Relaxed structures from a DFT study of the aqueous equilibrium [Fe(OH)2(H2O)4] ⇌ [Fe(OH)3(H2O)]⁻ + 2 H2O + H⁺

They can include metastable forms and fragments. Learned potentials proposed many of the starting structures.

A dissolved species (1 Fe, 8 H and 5 O atoms, quintet), relaxed in B3LYP-D4 in a continuum of water:
14
pbc="F F F"
Fe 0.229 0.203 -0.248
O -1.513 -0.795 0.609
O 0.917 0.498 1.925
O 1.594 -1.129 -0.642
O -0.162 2.098 -0.452
O -0.724 -0.25 -2.273
H -1.413 -1.197 1.487
H -1.944 -1.471 0.062
H 0.838 -0.306 2.463
H 1.844 0.768 2.021
H 2.234 -1.26 0.071
H 0.043 2.63 0.329
H -1.652 0.028 -2.329
H -0.291 0.186 -3.024

A dissolved species (1 Fe, 6 H and 4 O atoms, quintet), relaxed in B3LYP-D4 in a continuum of water:
11
pbc="F F F"
Fe 0.502 0.075 0.312
O -1.546 -0.506 0.754
O -0.31 0.898 -1.526
O 1.431 -1.484 -0.287
O 0.73 1.567 1.483
H -1.669 -1.238 1.379
H -2.116 -0.714 -0.004
H -1.083 0.447 -1.906
H 0.305 1.023 -2.266
H 2.118 -1.828 0.302
H 1.637 1.76 1.758

A dissolved species (1 Fe, 4 H and 3 O atoms, quintet), relaxed in B3LYP-D4 in a continuum of water:
8
pbc="F F F"
Fe 0.262 -0.302 0.092
O 1.541 0.428 1.239
O -1.273 1.107 -0.067
O -0.236 -1.739 -0.993
H 2.318 -0.1 1.473
H -1.082 2.043 0.112
H 0.326 -2.526 -1.012
H -1.856 1.09 -0.845

A dissolved species (1 Fe, 6 H and 4 O atoms, quintet), relaxed in B3LYP-D4 in a continuum of water:
11
pbc="F F F"
Fe -0.67 0.263 -0.364
O -0.864 -0.767 -1.961
O 1.391 0.917 -0.196
O -0.211 -1.073 1.283
O -1.76 1.668 0.332
H 2.043 0.259 0.097
H 0.698 -1.412 1.339
H -1.475 2.043 1.178
H -0.156 -1.401 -2.141
H -0.784 -1.847 1.402
H 1.787 1.35 -0.969

A dissolved species (1 Fe, 6 H and 4 O atoms, quintet), relaxed in B3LYP-D4 in a continuum of water:
11
pbc="F F F"
Fe -0.104 -0.208 0.537
O -0.949 -1.916 0.406
O 0.501 1.043 1.848
O -1.164 0.903 -1.002
O 1.557 -0.192 -0.863
H -0.943 -2.462 1.205
H 0.12 0.958 2.734
H -0.634 1.505 -1.549
H -1.939 1.418 -0.727
H 1.331 -0.156 -1.807
H 2.224 -0.893 -0.783

A dissolved species (1 Fe, 8 H and 5 O atoms, quintet), relaxed in B3LYP-D4 in a continuum of water:
14
pbc="F F F"
Fe -0.017 -0.37 0.216
O -1.91 -0.412 0.675
O -0.569 -1.382 -1.78
O 1.639 -1.375 0.356
O 0.385 1.454 -0.917
O 0.513 0.865 2.065
H -2.132 0.051 1.495
H -0.26 -0.889 -2.557
H -1.532 -1.434 -1.89
H 1.77 -2.018 -0.355
H 0.276 2.295 -0.446
H -0.099 1.56 -1.752
H 0.562 0.347 2.885
H 1.374 1.309 2.004

A dissolved species with 12 outer waters (1 Fe, 32 H and 17 O atoms, quintet), relaxed in B3LYP-D4 in a continuum of water:
50
pbc="F F F"
Fe 0.446 0.636 -0.815
O -1.475 0.059 -0.068
O 1.187 0.782 1.31
O 1.802 -0.794 -1.087
O 0.12 2.567 -1.084
O -0.449 0.071 -2.858
H -1.642 -0.077 0.898
H -1.822 -0.729 -0.539
H 0.955 -0.1 1.69
H 2.175 0.805 1.358
H 2.505 -0.737 -0.424
H 0.898 3.135 -1.178
H -0.99 0.862 -3.092
H 0.189 -0.048 -3.61
O -1.58 2.565 -3.118
H -0.955 2.69 -2.342
H -2.469 2.679 -2.75
O -0.605 2.284 2.814
H -1.036 2.809 2.096
H 0.149 1.853 2.353
O 2.843 -1.853 -3.237
H 2.443 -1.468 -2.389
H 2.589 -2.787 -3.238
O -1.825 -0.168 2.622
H -2.733 -0.244 2.997
H -1.498 0.743 2.825
O 3.877 0.387 1.51
H 4.403 1 2.045
H 3.701 -0.389 2.098
O 0.354 -2.893 -0.221
H -0.48 -2.78 -0.716
H 0.932 -2.159 -0.575
O 3.08 -1.79 2.976
H 2.105 -1.77 2.833
H 3.197 -1.739 3.937
O 0.408 -1.724 2.266
H -0.459 -1.32 2.498
H 0.281 -2.188 1.401
O -1.617 3.631 0.621
H -2.48 3.284 0.351
H -0.964 3.241 -0.037
O 1.346 -0.304 -4.864
H 1.931 -0.939 -4.369
H 0.972 -0.818 -5.595
O -1.848 -2.024 -1.837
H -1.399 -1.351 -2.406
H -2.647 -2.296 -2.311
O -4.383 -0.477 3.638
H -5.047 -0.016 3.1
H -4.486 -0.097 4.525

A dissolved species with 12 outer waters (1 Fe, 32 H and 17 O atoms, quintet), relaxed in B3LYP-D4 in a continuum of water:
50
pbc="F F F"
Fe 1.027 0.526 0.183
O -0.472 -0.622 1.258
O 2.042 0.624 2.236
O 2.662 -0.416 -0.458
O 0.496 2.433 0.198
O 0.023 0.049 -1.726
H 0.017 -1.275 1.817
H -1.15 -1.131 0.74
H 1.939 -0.285 2.58
H 1.509 1.2 2.84
H 3.407 -0.246 0.137
H 0.813 2.911 0.978
H -0.939 0.275 -1.712
H 0.423 0.554 -2.487
O -0.176 -2.681 -1.735
H -0.014 -1.713 -1.871
H -0.198 -3.073 -2.62
O -2.353 -1.879 -0.24
H -1.711 -2.318 -0.844
H -2.605 -1.047 -0.705
O 2.049 -2.967 0.011
H 2.345 -2.031 -0.195
H 1.255 -3.064 -0.557
O 3.529 0.069 -2.891
H 3.606 -0.783 -3.346
H 3.208 -0.154 -1.96
O 1.248 3.675 -2.006
H 0.944 3.239 -1.15
H 0.55 4.307 -2.233
O 1.276 1.457 -3.638
H 2.14 1.009 -3.459
H 1.308 2.301 -3.124
O -2.158 2.53 0.369
H -1.158 2.541 0.279
H -2.288 2.123 1.251
O -2.635 0.593 -1.405
H -3.214 0.901 -2.118
H -2.551 1.35 -0.755
O 0.467 2.285 3.73
H 0.552 2.212 4.693
H -0.425 1.916 3.518
O -1.858 1.145 2.812
H -1.406 0.424 2.307
H -2.489 0.705 3.4
O 1.342 -2.178 2.504
H 1.201 -2.898 3.137
H 1.615 -2.604 1.646
O -4.46 -3.463 0.574
H -5.011 -3.629 -0.205
H -3.722 -2.898 0.242

A dissolved species with 12 outer waters (1 Fe, 30 H and 16 O atoms, quintet), relaxed in B3LYP-D4 in a continuum of water:
47
pbc="F F F"
Fe 0.025 -0.766 -0.792
O -0.639 -2.013 -2.147
O 2.144 -0.715 -0.927
O 0.279 -2.004 0.901
O -0.614 0.981 -0.285
H 2.526 -0.765 -0.02
H 1.013 -1.735 1.494
H -1.14 1.044 0.543
H -0.118 -2.829 -2.201
H -0.525 -2.254 1.414
H 2.494 0.104 -1.361
O -3.791 -0.729 2.667
H -3.93 -0.85 3.618
H -3.254 -1.51 2.385
O -0.253 -0.808 -4.5
H -0.399 -1.29 -3.633
H 0.397 -1.342 -4.979
O 0.682 1.707 -3.855
H 0.386 0.798 -4.105
H -0.064 2.068 -3.315
O -2.885 -2.812 -0.91
H -2.066 -2.549 -1.423
H -3.147 -3.673 -1.268
O -1.402 2.543 -2.25
H -1.148 1.971 -1.461
H -1.304 3.457 -1.945
O 1.45 2.63 0.098
H 0.659 2.028 -0.034
H 2.039 2.396 -0.65
O 2.317 1.658 2.417
H 3.033 2.204 2.774
H 2.052 2.074 1.543
O -1.999 1.327 2.119
H -2.638 0.611 2.342
H -1.28 1.248 2.789
O 2.759 1.599 -2.173
H 2.027 1.652 -2.853
H 3.586 1.786 -2.641
O -2.208 -2.749 1.705
H -2.486 -2.851 0.753
H -2.31 -3.626 2.106
O 2.658 -0.946 1.769
H 3.425 -1.353 2.198
H 2.625 -0.007 2.088
O 0.097 1.124 3.936
H 0.013 1.794 4.631
H 0.914 1.372 3.438

A dissolved species with 12 outer waters (1 Fe, 30 H and 16 O atoms, quintet), relaxed in B3LYP-D4 in a continuum of water:
47
pbc="F F F"
Fe -0.786 -0.178 0.191
O -1.352 -1.181 -1.386
O 1.274 0.306 -0.164
O -0.123 -1.702 1.542
O -1.523 1.393 1.009
H 1.807 -0.517 -0.156
H 0.693 -2.103 1.153
H -1.68 1.349 1.973
H -0.625 -1.728 -1.744
H -0.791 -2.436 1.654
H 1.33 0.701 -1.073
O 0.291 3.273 0.987
H -0.412 2.536 0.956
H 1.12 2.803 1.165
O -3.264 -2.807 -0.57
H -2.545 -2.205 -0.943
H -3.389 -3.503 -1.232
O -0.522 4.026 3.535
H 0.258 4.23 4.073
H -0.17 3.849 2.629
O -1.473 0.744 -3.202
H -1.491 -0.028 -2.557
H -1.557 0.349 -4.082
O 1.084 1.492 -2.587
H 0.155 1.271 -2.854
H 1.063 2.443 -2.318
O 0.795 4.041 -1.611
H 1.573 4.618 -1.588
H 0.608 3.821 -0.664
O -2.062 -3.531 1.747
H -2.538 -3.361 0.89
H -1.754 -4.448 1.692
O 2.397 -0.647 -3.692
H 3.333 -0.668 -3.441
H 2.05 0.199 -3.324
O -1.657 1.475 3.904
H -0.912 0.836 3.98
H -1.234 2.362 3.87
O 2.073 -2.351 0.079
H 1.747 -2.596 -0.825
H 2.88 -2.864 0.234
O 0.377 -0.442 3.961
H 1.256 -0.04 3.899
H 0.247 -0.903 3.098
O 0.982 -2.578 -2.382
H 0.96 -3.385 -2.918
H 1.504 -1.917 -2.907

A dissolved species with 12 outer waters (1 Fe, 34 H and 18 O atoms, quintet), relaxed in B3LYP-D4 in a continuum of water:
53
pbc="F F F"
Fe 0.147 -0.116 0.249
O -1.164 -0.253 -1.618
O 1.475 0.069 2.089
O -0.539 1.767 0.541
O 0.882 -1.982 -0.13
O -1.558 -1.028 1.471
O 1.927 0.716 -0.96
H -1.097 -1.181 -1.924
H -0.634 0.236 -2.291
H 1.361 -0.701 2.699
H 1.134 0.841 2.587
H -1.47 1.903 0.278
H 1.854 -1.972 -0.12
H -1.615 -0.617 2.373
H -1.302 -1.966 1.624
H 1.953 1.678 -0.77
H 1.586 0.676 -1.891
O -1.73 0.213 3.888
H -1.28 -0.291 4.583
H -1.14 0.988 3.708
O -0.069 -2.705 -2.428
H -0.32 -3.639 -2.402
H 0.369 -2.498 -1.531
O 1.111 3.342 -0.675
H 0.401 2.798 -0.183
H 1.335 4.09 -0.102
O -0.198 -3.406 1.706
H -0.33 -4.335 1.467
H 0.297 -2.954 0.933
O 0.897 3.54 -3.42
H 1.722 3.931 -3.745
H 0.983 3.543 -2.434
O 1.063 -1.559 -4.667
H 0.5 -1.786 -5.422
H 0.66 -2.033 -3.896
O 3.812 -1.154 -0.225
H 3.971 -1.012 0.72
H 3.222 -0.41 -0.49
O 0.661 0.804 -3.331
H 0.857 0.146 -4.035
H 0.789 1.725 -3.648
O -0.083 2.183 3.031
H -0.01 3.119 3.267
H -0.323 2.133 2.037
O 1.132 -2.137 3.711
H 0.499 -1.927 4.414
H 0.631 -2.71 3.08
O -3.303 2.103 -0.242
H -3.608 1.181 -0.06
H -3.781 2.655 0.394
O -3.932 -0.539 0.224
H -3.101 -0.789 0.701
H -4.644 -0.681 0.864

A dissolved species with 12 outer waters (1 Fe, 34 H and 18 O atoms, quintet), relaxed in B3LYP-D4 in a continuum of water:
53
pbc="F F F"
Fe -0.704 -0.429 -0.337
O -2.406 -0.964 -1.756
O 0.97 0.224 1.116
O -1.772 1.198 0.264
O 0.33 -2.108 -0.816
O -1.767 -1.667 1.291
O 0.299 0.649 -2.043
H -2.183 -1.863 -2.091
H -2.325 -0.368 -2.533
H 1.213 -0.532 1.711
H 0.522 0.867 1.713
H -2.725 1.032 0.261
H 1.196 -1.908 -1.208
H -1.583 -1.292 2.186
H -1.314 -2.534 1.31
H 0.646 1.567 -1.89
H -0.358 0.73 -2.773
O -0.761 1.8 2.57
H -1.265 1.652 1.702
H -0.716 2.755 2.717
O -1.833 0.888 -3.748
H -2.111 1.829 -3.588
H -1.829 0.762 -4.708
O 0.23 -3.677 1.208
H 0.411 -4.603 0.992
H 0.362 -3.136 0.352
O 1.387 -1.834 2.838
H 1.084 -2.628 2.335
H 2.271 -2.046 3.216
O 3.877 -2.407 3.913
H 4.592 -1.93 3.463
H 3.953 -2.135 4.842
O 1.281 3.118 -1.53
H 0.455 3.412 -1.081
H 1.894 2.8 -0.829
O -1.274 -3.388 -2.438
H -0.587 -2.971 -1.824
H -1.615 -4.156 -1.956
O -0.979 -0.689 3.78
H -0.896 0.254 3.518
H -0.09 -1.071 3.606
O 3.001 1.784 0.176
H 2.322 1.173 0.558
H 3.414 2.213 0.94
O -2.442 3.451 -3.128
H -2.063 3.553 -2.217
H -3.392 3.613 -3.027
O -1.286 3.561 -0.668
H -1.506 2.643 -0.282
H -1.608 4.211 -0.027
O 2.641 -0.802 -2.232
H 3.212 -0.354 -1.589
H 1.825 -0.249 -2.256

A dissolved species (1 Fe, 3 H and 3 O atoms, charge -1, quintet), relaxed in B3LYP-D4 in a continuum of water:
7
pbc="F F F"
Fe 0.019 -0.187 0.026
O 0.181 -1.981 -0.615
O -0.197 1.25 -1.209
O 0.097 -0.011 1.926
H -0.251 2.139 -0.831
H -0.002 0.885 2.279
H 0.153 -2.095 -1.576

A dissolved species (1 Fe, 5 H and 4 O atoms, charge -1, quintet), relaxed in B3LYP-D4 in a continuum of water:
10
pbc="F F F"
Fe 0.393 -0.39 -0.202
O -0.924 0.401 -1.518
O 2.148 0.448 -0.237
O 0.223 -2.294 0.146
O -0.836 0.613 1.364
H 2.15 1.399 -0.414
H -1.36 1.361 1.037
H -0.679 -2.645 0.107
H -0.735 0.162 -2.436
H -0.379 0.945 2.153

A dissolved species (1 Fe, 5 H and 4 O atoms, charge -1, quintet), relaxed in B3LYP-D4 in a continuum of water:
10
pbc="F F F"
Fe 0.258 0.258 0.354
O 0.932 -0.994 1.687
O -0.56 1.981 0.721
O -1.261 -0.843 -0.848
O 1.409 0.187 -1.31
H -0.87 2.467 -0.057
H 2.265 0.623 -1.198
H 0.58 -0.862 2.579
H -0.876 -1.39 -1.551
H -1.877 -1.426 -0.377

A dissolved species (1 Fe, 5 H and 4 O atoms, charge -1, quintet), relaxed in B3LYP-D4 in a continuum of water:
10
pbc="F F F"
Fe -0.304 0.385 -0.32
O 0.221 -0.725 1.54
O -2.244 0.371 -0.402
O 0.668 2.072 -0.317
O 0.654 -1.105 -1.297
H -2.651 -0.505 -0.464
H 1.003 -1.294 1.456
H 0.649 -0.995 -2.258
H 1.632 1.996 -0.279
H 0.371 -0.2 2.342

A dissolved species (1 Fe, 5 H and 4 O atoms, charge -1, quintet), relaxed in B3LYP-D4 in a continuum of water:
10
pbc="F F F"
Fe 0.216 0.296 0.347
O 0.881 -0.836 1.787
O -0.749 1.969 0.563
O -1.134 -1 -0.865
O 1.47 0.242 -1.242
H -1.02 2.403 -0.258
H 2.276 0.76 -1.108
H 0.475 -0.672 2.65
H -0.672 -1.58 -1.492
H -1.742 -1.582 -0.382

A dissolved species (1 Fe, 5 H and 4 O atoms, charge -1, quintet), relaxed in B3LYP-D4 in a continuum of water:
10
pbc="F F F"
Fe 0.075 -0.243 -0.457
O -0.155 1.732 -0.838
O -0.832 0.197 1.531
O -1.281 -1.288 -1.386
O 1.912 -0.787 -0.123
H 2.45 -0.15 0.368
H 0.159 1.989 -1.716
H -1.072 -2.229 -1.477
H -0.717 1.119 1.815
H -0.539 -0.341 2.284

A dissolved species with 12 outer waters (1 Fe, 27 H and 15 O atoms, charge -1, quintet), relaxed in B3LYP-D4 in a continuum of water:
43
pbc="F F F"
Fe -0.052 0.385 0.244
O 0.32 -1.47 -0.123
O 1.297 1.737 0.065
O -1.813 0.769 0.876
H -2.001 1.712 1.071
H 1.179 -1.603 -0.57
H 1.919 1.599 -0.682
O 0.337 4.171 0.398
H 0.909 4.617 1.04
H 0.751 3.266 0.257
O 3.069 -1.489 -0.977
H 3.605 -2.197 -1.363
H 3.316 -1.453 -0.012
O 3.124 1.056 -1.994
H 3.192 0.123 -1.672
H 4.003 1.436 -1.845
O 1.027 -2.458 2.27
H 0.691 -2.144 1.382
H 0.995 -3.425 2.229
O -1.629 -1.762 -3.876
H -2.145 -0.937 -3.742
H -1.638 -2.181 -2.988
O 3.03 1.39 2.076
H 2.563 1.561 2.908
H 2.35 1.55 1.358
O 3.505 -1.31 1.693
H 2.679 -1.758 1.988
H 3.352 -0.352 1.881
O -3.492 -0.566 -0.753
H -2.922 -0.019 -0.144
H -2.968 -1.388 -0.883
O -2.559 -0.971 2.781
H -3.304 -1.446 2.386
H -2.289 -0.309 2.085
O -3.125 0.548 -3.206
H -3.324 0.185 -2.301
H -3.984 0.598 -3.651
O -2.15 3.547 1.357
H -1.245 3.824 1.061
H -2.166 3.724 2.309
O -1.72 -2.684 -1.23
H -0.904 -2.281 -0.793
H -1.783 -3.595 -0.909

A dissolved species with 12 outer waters (1 Fe, 27 H and 15 O atoms, charge -1, quintet), relaxed in B3LYP-D4 in a continuum of water:
43
pbc="F F F"
Fe -0.01 -0.123 -0.322
O -0.181 -1.593 -1.558
O 1.376 1.193 -0.388
O -1.332 -0.014 1.067
H -1.097 0.621 1.777
H 0.052 -1.412 -2.48
H 2.154 0.95 -0.935
O 3.563 0.259 -1.905
H 4.372 0.779 -1.789
H 3.726 -0.582 -1.407
O 1.543 -3.403 -0.478
H 1.195 -3.5 0.44
H 0.915 -2.767 -0.912
O -3.393 1.347 0.076
H -2.662 0.763 0.439
H -4.174 1.143 0.612
O 3.882 -2.05 -0.469
H 3.032 -2.571 -0.461
H 4.546 -2.654 -0.833
O -2.001 3.558 0.831
H -2.626 2.84 0.548
H -2.538 4.357 0.937
O 0.481 -3.568 2.092
H 0.373 -4.476 2.413
H -0.446 -3.229 1.957
O -1.498 2.147 -3.072
H -0.949 2.631 -2.406
H -1.272 2.555 -3.92
O 1.991 2.206 1.974
H 2.293 3.114 1.82
H 1.811 1.831 1.059
O -0.643 2.138 2.842
H -1.114 2.736 2.222
H 0.306 2.209 2.58
O -1.993 -2.555 1.609
H -1.775 -1.589 1.492
H -2.155 -2.866 0.689
O 0.002 3.405 -1.132
H -0.668 3.511 -0.422
H 0.553 2.624 -0.856
O -2.238 -3.218 -1.101
H -1.465 -2.63 -1.343
H -1.934 -4.119 -1.286

A dissolved species with 12 outer waters (1 Fe, 27 H and 15 O atoms, charge -1, quintet), relaxed in B3LYP-D4 in a continuum of water:
43
pbc="F F F"
Fe -0.05 0.947 -1.443
O -0.372 -0.733 -2.339
O 1.598 1.888 -1.396
O -1.496 1.58 -0.343
H -1.489 2.546 -0.178
H 0.023 -0.839 -3.217
H 2.409 1.357 -1.537
O 1.433 -0.947 1.513
H 0.615 -0.426 1.726
H 1.603 -1.483 2.302
O 0.835 -2.481 -0.674
H 1.045 -1.936 0.126
H 0.39 -1.844 -1.302
O -1.118 4.354 0.235
H -1.167 4.92 -0.551
H -0.149 4.17 0.358
O 3.947 0.298 -1.757
H 4.367 0.506 -2.604
H 3.723 -0.664 -1.816
O -3.112 -0.93 2.384
H -2.961 -1.887 2.343
H -3.363 -0.666 1.457
O 1.042 2.313 3.051
H 0.351 1.659 2.784
H 1.801 1.773 3.319
O -3.638 -0.035 -0.127
H -3.371 -0.763 -0.739
H -2.9 0.628 -0.214
O -2.681 -2.028 -1.802
H -2.365 -2.693 -1.151
H -1.848 -1.553 -2.07
O -0.782 0.551 2.025
H -1.055 0.948 1.147
H -1.552 0.003 2.301
O 3.281 -2.372 -1.895
H 2.411 -2.486 -1.433
H 3.904 -2.926 -1.402
O 1.486 3.647 0.618
H 1.397 3.146 1.461
H 1.591 2.958 -0.099
O -1.478 -3.753 0.094
H -1.704 -3.404 0.969
H -0.602 -3.345 -0.123

A dissolved species with 12 outer waters (1 Fe, 27 H and 15 O atoms, charge -1, quintet), relaxed in B3LYP-D4 in a continuum of water:
43
pbc="F F F"
Fe 0.386 0.725 0.253
O 1.285 -0.866 -0.332
O 0.847 2.456 -0.464
O -1.047 0.528 1.517
H -1.36 1.367 1.919
H 2.22 -0.741 -0.601
H 0.28 2.645 -1.245
O -1.804 -3.128 -0.533
H -2.226 -3.998 -0.488
H -1.038 -3.16 0.1
O -0.909 2.749 -2.663
H -1.363 1.868 -2.582
H -1.603 3.404 -2.493
O -0.742 -1.501 3.171
H -0.9 -0.696 2.588
H -1.625 -1.835 3.388
O -0.182 -1.767 -2.425
H -0.783 -2.375 -1.949
H 0.408 -1.423 -1.699
O -2.986 -0.606 -0.005
H -2.659 -1.522 -0.141
H -2.307 -0.184 0.589
O 0.306 4.299 1.362
H 0.081 5.118 0.896
H 0.523 3.634 0.64
O 2.105 -4.948 1.672
H 1.722 -5.74 1.267
H 1.469 -4.222 1.453
O 3.423 2.445 -1.086
H 3.532 2.888 -1.94
H 2.437 2.487 -0.89
O -2.058 0.284 -2.48
H -2.462 0.065 -1.605
H -1.353 -0.401 -2.57
O 3.942 -0.244 -1.138
H 3.796 0.736 -1.179
H 4.084 -0.514 -2.058
O 0.364 -2.92 1.078
H 0.793 -2.175 0.563
H -0.01 -2.484 1.883
O -1.823 3.062 2.553
H -1.066 3.569 2.163
H -1.697 3.121 3.511

A dissolved species with 12 outer waters (1 Fe, 29 H and 16 O atoms, charge -1, quintet), relaxed in B3LYP-D4 in a continuum of water:
46
pbc="F F F"
Fe -1.101 -0.666 -0.179
O -1.542 0.438 -1.739
O 0.681 -0.303 0.732
O -1.425 -2.611 -0.131
O -2.231 0.527 1.289
H 1.377 -0.133 0.072
H -2.51 1.327 0.777
H -2.173 -2.93 0.394
H -1.84 -0.053 -2.53
H -1.556 0.859 1.93
O 0.802 3.792 2.164
H 0.528 2.875 2.438
H 0.358 4.386 2.787
O 1.68 -1.98 2.427
H 1.315 -1.307 1.747
H 2.644 -1.876 2.398
O 1.823 -2.573 -2.036
H 1.996 -1.619 -1.879
H 1.621 -2.957 -1.15
O 0.949 -3.77 0.333
H 1.286 -3.281 1.112
H 0.031 -3.396 0.202
O -0.255 3.964 -0.34
H -0.221 4.89 -0.623
H 0.135 3.951 0.573
O -2.684 2.531 -0.548
H -2.346 1.791 -1.128
H -1.9 3.114 -0.444
O 0.53 2.007 -2.229
H -0.264 1.405 -2.097
H 0.384 2.724 -1.575
O 2.367 0.15 -1.574
H 3.268 0.494 -1.651
H 1.761 0.896 -1.84
O -0.848 -3.175 -2.697
H 0.104 -2.935 -2.621
H -1.175 -3.053 -1.764
O 0.02 1.274 2.668
H 0.254 0.755 3.469
H 0.388 0.721 1.899
O 0.759 -0.598 4.629
H 1.141 -1.154 3.904
H 1.514 -0.361 5.188
O -2.228 -1.226 -3.995
H -1.693 -1.956 -3.584
H -1.725 -0.958 -4.778

A dissolved species with 12 outer waters (1 Fe, 29 H and 16 O atoms, charge -1, quintet), relaxed in B3LYP-D4 in a continuum of water:
46
pbc="F F F"
Fe -0.228 0.718 0.126
O -1.32 1.188 -1.533
O 1.631 1.302 -0.07
O -0.806 -0.982 0.893
O -0.966 2.421 1.292
H 1.767 2.043 -0.691
H -1.059 3.138 0.627
H -1.747 -1.219 0.768
H -0.955 0.676 -2.277
H -0.18 2.65 1.841
O -3.812 0.505 -1.179
H -2.85 0.779 -1.356
H -4.227 0.445 -2.052
O 2.181 0.015 3.559
H 2.607 -0.15 4.413
H 1.389 -0.588 3.527
O 0.247 -2.458 -1.051
H -0.13 -1.929 -0.285
H 1.166 -2.684 -0.77
O 3.316 -0.434 1.004
H 2.744 0.236 0.529
H 3.028 -0.358 1.939
O -3.45 -1.866 0.178
H -3.057 -2.521 -0.44
H -3.628 -1.061 -0.367
O 1.601 2.511 2.366
H 1.765 1.735 2.943
H 1.73 2.13 1.455
O 0.097 -0.766 -3.219
H -0.382 -1.257 -3.902
H 0.17 -1.396 -2.458
O -1.014 3.729 -1.198
H -1.191 2.764 -1.467
H -1.666 4.275 -1.66
O -2.12 -3.775 -1.44
H -2.34 -3.717 -2.382
H -1.206 -3.406 -1.367
O 1.688 3.711 -1.713
H 1.812 3.547 -2.66
H 0.711 3.806 -1.599
O 2.83 -2.84 -0.148
H 2.905 -3.52 0.538
H 3.011 -1.979 0.32
O 0.01 -1.557 3.302
H -0.321 -1.363 2.363
H 0.247 -2.496 3.3

A dissolved species with 12 outer waters (1 Fe, 29 H and 16 O atoms, charge -1, quintet), relaxed in B3LYP-D4 in a continuum of water:
46
pbc="F F F"
Fe 0.06 -0.013 -0.293
O -1.486 0.236 -1.589
O 1.58 1.189 -0.618
O 0.362 -1.956 -0.056
O -0.872 0.633 1.497
H 1.319 2.105 -0.839
H -1.482 1.409 1.41
H -0.442 -2.411 0.263
H -1.291 -0.171 -2.454
H -0.24 0.824 2.238
O 1.185 -2.492 -2.461
H 0.85 -2.393 -1.506
H 1.453 -3.416 -2.569
O 1.084 -1.744 4.028
H 1.597 -1.905 3.189
H 1.672 -2.026 4.744
O 1.009 0.974 3.418
H 1.789 1.011 2.817
H 1.024 0.051 3.763
O -2.53 2.747 1.076
H -2.422 2.813 0.092
H -3.462 2.519 1.216
O 3.005 0.802 1.515
H 3.877 1.218 1.455
H 2.509 1.035 0.659
O -1.939 2.749 -1.565
H -1.787 1.736 -1.665
H -2.564 3.012 -2.257
O 2.396 -1.956 1.665
H 2.718 -1.031 1.596
H 1.63 -2.001 1.019
O 0.571 3.81 -1.332
H -0.361 3.496 -1.442
H 0.551 4.377 -0.547
O 2.909 -0.227 -2.511
H 2.377 -1.05 -2.539
H 2.44 0.34 -1.842
O -2.194 -2.982 0.855
H -2.199 -2.82 1.81
H -2.695 -2.218 0.467
O -0.653 -1.181 -4.008
H -0.008 -1.736 -3.504
H -1.345 -1.798 -4.289
O -3.488 -0.887 -0.35
H -2.73 -0.441 -0.857
H -3.773 -0.23 0.303

A dissolved species with 12 outer waters (1 Fe, 29 H and 16 O atoms, charge -1, quintet), relaxed in B3LYP-D4 in a continuum of water:
46
pbc="F F F"
Fe 0.034 0.17 -0.021
O -1.018 0.355 -1.759
O 1.793 1.031 -0.134
O -0.226 -1.685 0.612
O -1.056 1.455 1.268
H 1.775 1.895 -0.589
H -1.9 1.813 0.896
H -1.168 -1.949 0.59
H -0.634 -0.217 -2.449
H -1.235 1.102 2.176
O -1.212 2.908 -2.04
H -1.508 3.149 -2.93
H -1.122 1.89 -2.037
O 1.393 3.58 -1.461
H 0.458 3.388 -1.723
H 1.875 3.651 -2.298
O -1.283 0.361 3.743
H -2.167 0.024 3.954
H -0.722 -0.448 3.604
O 3.988 -1.547 1.905
H 3.885 -1.358 0.94
H 4.943 -1.514 2.064
O 1.388 -2.733 -1.258
H 2.175 -2.159 -1.118
H 0.75 -2.434 -0.548
O 3.429 -0.902 -0.702
H 2.85 -0.079 -0.559
H 4.121 -0.647 -1.329
O 0.341 -1.73 3.164
H 0.07 -2.592 3.511
H 0.144 -1.765 2.169
O 0.319 -1.57 -3.494
H 0.697 -2.044 -2.707
H -0.295 -2.204 -3.893
O -3.081 -2.23 0.578
H -3.29 -1.478 -0.032
H -3.399 -1.94 1.446
O -3.461 -0.134 -1.131
H -2.499 0.012 -1.458
H -3.995 -0.3 -1.921
O -3.206 2.444 -0.107
H -2.593 2.776 -0.801
H -3.483 1.566 -0.457
O 2.655 0.942 2.436
H 2.331 1.055 1.503
H 3.14 0.092 2.399

A dissolved species with 12 outer waters (1 Fe, 31 H and 17 O atoms, charge -1, quintet), relaxed in B3LYP-D4 in a continuum of water:
49
pbc="F F F"
Fe -1.057 0.366 0.363
O -1.38 0.357 -1.665
O -0.468 2.224 0.981
O -1.296 -1.286 1.419
O -3.281 0.951 0.654
H 0.073 2.664 0.309
H -3.687 0.907 -0.246
H -2.181 -1.363 1.814
H -0.822 -0.28 -2.133
H -3.269 1.903 0.922
O 1.171 -0.058 0.133
H 1.556 0.222 0.987
H 1.471 -0.993 -0.03
O 0.615 -1.326 3.255
H 0.966 -0.415 3.172
H -0.131 -1.347 2.58
O 1.999 -2.577 -0.296
H 2.321 -2.804 0.61
H 2.787 -2.504 -0.888
O 3.046 -0.126 -3.546
H 3.701 0.319 -4.103
H 2.692 0.582 -2.943
O 4.05 -2.206 -2.086
H 3.737 -1.428 -2.615
H 4.869 -1.909 -1.663
O -3.941 0.51 -1.963
H -2.93 0.414 -1.976
H -4.135 1.285 -2.51
O 1.417 1.3 2.592
H 0.703 1.765 2.054
H 2.066 1.975 2.836
O -2.687 3.476 1.497
H -2.827 4.175 0.841
H -1.77 3.09 1.289
O -0.441 2.651 -2.521
H -0.851 1.774 -2.222
H -0.608 2.699 -3.474
O -4.095 -0.96 2.44
H -4.725 -1.542 1.991
H -3.918 -0.234 1.794
O -0.737 -3.277 -0.311
H -0.994 -2.562 0.334
H 0.224 -3.135 -0.427
O 2.062 1.697 -1.796
H 1.768 1.081 -1.084
H 1.222 2.101 -2.122
O 2.512 -3.038 2.354
H 1.838 -2.396 2.712
H 3.365 -2.72 2.686
